Relaxed structures from a DFT study of N on C's site next to interstitial H in C (Fd-3m)

They can include metastable forms, forms that only their symmetry keeps from distorting, and reference structures, such as a clean host or a free molecule. Many lattices were held, and may come from another functional. Learned potentials proposed many of the starting structures, and made any amorphous part.

A supercell with the defect (215 C, 1 H and 1 N atoms), relaxed in r2SCAN:
217
Lattice="0 0 10.6793 0 -10.6793 0 10.6793 0 0" pbc="T T T"
C 7.594 -10.251 0.441
C 4.012 -10.234 0.446
C 5.793 -8.462 0.444
C 2.241 -8.439 0.449
C 0.446 -6.668 0.446
C 4.002 -6.678 0.442
C 7.563 -6.678 0.443
C 2.218 -4.887 0.444
C 5.76 -4.92 0.435
C 9.338 -4.892 0.438
C 7.506 -3.174 0.395
C 0.429 -3.086 0.441
C 4.002 -3.117 0.442
C 5.787 -1.342 0.438
C 0.498 -10.181 0.458
C 9.351 -8.447 0.451
C 2.233 -1.328 0.451
N 9.611 -1.071 0.709
C 6.689 -9.354 1.336
C 3.127 -9.337 1.339
C 1.342 -7.552 1.339
C 4.9 -7.567 1.335
C 8.457 -7.56 1.336
C 3.113 -5.78 1.335
C 6.67 -5.788 1.329
C 10.232 -5.777 1.332
C 1.325 -3.99 1.336
C 4.891 -4.009 1.329
C 8.446 -3.997 1.309
C 3.119 -2.223 1.336
C 6.682 -2.233 1.31
C 4.902 -0.447 1.332
C 10.252 -9.314 1.353
C 10.29 -2.159 1.389
C 1.365 -0.427 1.353
C 8.52 -0.39 1.389
C 2.244 -10.223 2.235
C 5.795 -10.237 2.222
C 4.014 -8.452 2.227
C 7.571 -8.451 2.229
C 0.456 -8.436 2.235
C 2.228 -6.666 2.227
C 5.786 -6.676 2.223
C 9.346 -6.668 2.225
C 0.442 -4.885 2.222
C 4.004 -4.893 2.223
C 7.565 -4.89 2.215
C 2.229 -3.108 2.229
C 5.789 -3.115 2.215
C 9.341 -3.086 2.208
C 4.012 -1.333 2.225
C 7.594 -1.339 2.208
C 9.358 -10.181 2.278
C 0.498 -1.322 2.278
C 1.344 -9.335 3.124
C 4.903 -9.344 3.115
C 8.463 -9.317 3.142
C 3.119 -7.56 3.116
C 6.676 -7.563 3.113
C 10.239 -7.552 3.122
C 1.335 -5.776 3.115
C 4.895 -5.784 3.111
C 8.454 -5.779 3.109
C 3.116 -4.003 3.113
C 6.676 -4.003 3.107
C 10.235 -3.99 3.105
C 1.362 -2.216 3.142
C 4.9 -2.225 3.109
C 8.46 -2.219 3.113
C 3.127 -0.44 3.122
C 6.689 -0.444 3.105
C 10.252 -0.427 3.145
C 0.456 -10.223 4.023
C 4.014 -10.232 4.007
C 7.571 -10.23 4.008
C 5.789 -8.455 4.004
C 2.231 -8.449 4.01
C 9.349 -8.439 4.02
C 0.447 -6.666 4.007
C 4.006 -6.673 4.004
C 7.566 -6.673 4.001
C 2.225 -4.891 4.004
C 5.784 -4.895 3.998
C 9.344 -4.887 3.997
C 0.45 -3.108 4.008
C 4.006 -3.114 4.001
C 7.566 -3.114 3.998
C 2.241 -1.331 4.02
C 5.793 -1.336 3.997
C 9.351 -1.328 4.012
C 3.119 -9.343 4.899
C 6.676 -9.346 4.895
C 10.239 -9.337 4.907
C 1.337 -7.56 4.899
C 4.895 -7.566 4.893
C 8.457 -7.561 4.898
C 3.114 -5.784 4.893
C 6.673 -5.787 4.887
C 10.234 -5.78 4.892
C 1.334 -4.003 4.895
C 4.892 -4.007 4.887
C 8.453 -4.004 4.888
C 3.119 -2.223 4.898
C 6.675 -2.226 4.888
C 10.236 -2.223 4.899
C 1.342 -0.44 4.907
C 4.9 -0.445 4.892
C 8.457 -0.443 4.899
C 2.228 -10.232 5.793
C 5.786 -10.236 5.783
C 9.346 -10.234 5.791
C 0.447 -8.452 5.793
C 4.006 -8.455 5.786
C 7.566 -8.458 5.786
C 2.225 -6.673 5.786
C 5.783 -6.678 5.781
C 9.342 -6.678 5.781
C 0.444 -4.893 5.783
C 4.001 -4.896 5.781
C 7.561 -4.902 5.773
C 2.222 -3.114 5.786
C 5.778 -3.119 5.773
C 9.342 -3.116 5.781
C 0.446 -1.333 5.791
C 4.002 -1.337 5.781
C 7.563 -1.337 5.781
C 1.335 -9.344 6.683
C 4.895 -9.348 6.675
C 8.454 -9.35 6.68
C 3.114 -7.566 6.675
C 6.673 -7.572 6.672
C 10.234 -7.567 6.679
C 1.331 -5.784 6.675
C 4.89 -5.79 6.669
C 8.451 -5.799 6.66
C 3.107 -4.007 6.672
C 6.665 -4.014 6.658
C 10.229 -4.009 6.671
C 1.329 -2.225 6.68
C 4.88 -2.228 6.66
C 8.448 -2.231 6.668
C 6.67 -0.451 6.67
C 3.113 -0.445 6.679
C 10.232 -0.447 6.682
C 9.335 -4.919 7.539
C 7.548 -3.132 7.538
C 5.76 -1.345 7.539
C 0.442 -10.237 7.574
C 4.004 -10.236 7.566
C 7.565 -10.244 7.569
C 2.225 -8.455 7.568
C 5.784 -8.461 7.564
C 9.344 -8.462 7.572
C 0.444 -6.676 7.566
C 4.001 -6.678 7.563
C 7.561 -6.686 7.557
C 2.218 -4.895 7.564
C 5.776 -4.903 7.556
C 0.436 -3.115 7.569
C 3.994 -3.119 7.557
C 2.218 -1.336 7.572
C 9.338 -1.342 7.567
C 6.665 -5.801 8.445
C 10.229 -5.788 8.45
C 8.443 -4.052 8.407
C 4.878 -4.014 8.444
C 6.626 -2.237 8.406
C 4.891 -0.451 8.45
C 6.676 -9.352 8.456
C 10.235 -9.354 8.469
C 3.116 -9.346 8.456
C 1.334 -7.563 8.456
C 4.892 -7.572 8.452
C 8.453 -7.571 8.455
C 3.107 -5.787 8.452
C 1.327 -4.003 8.456
C 3.108 -2.226 8.455
C 10.209 -2.233 8.462
C 8.446 -0.47 8.462
C 1.325 -0.444 8.469
C 5.789 -10.244 9.344
C 4.006 -8.458 9.345
C 7.566 -8.461 9.345
C 2.222 -6.673 9.345
C 5.778 -6.686 9.34
C 9.342 -6.678 9.342
C 0.436 -4.89 9.344
C 3.994 -4.902 9.34
C 7.548 -4.921 9.327
C 9.295 -3.173 9.286
C 2.219 -3.114 9.345
C 5.759 -3.132 9.327
C 7.506 -1.384 9.285
C 4.002 -1.337 9.342
C 9.341 -10.251 9.373
C 2.229 -10.23 9.351
C 0.45 -8.451 9.351
C 0.429 -1.338 9.373
C 8.26 -2.417 10.042
C 1.362 -9.317 10.243
C 4.9 -9.35 10.234
C 8.46 -9.346 10.24
C 3.119 -7.56 10.236
C 6.675 -7.571 10.233
C 10.236 -7.56 10.236
C 1.33 -5.779 10.234
C 4.88 -5.799 10.231
C 8.448 -5.791 10.228
C 6.626 -4.053 10.222
C 3.108 -4.004 10.233
C 10.209 -3.997 10.226
C 1.334 -2.219 10.24
C 4.888 -2.231 10.227
C 6.682 -0.47 10.226
C 3.119 -0.443 10.236
C 10.29 -0.39 10.3
H 8.858 -1.817 10.642
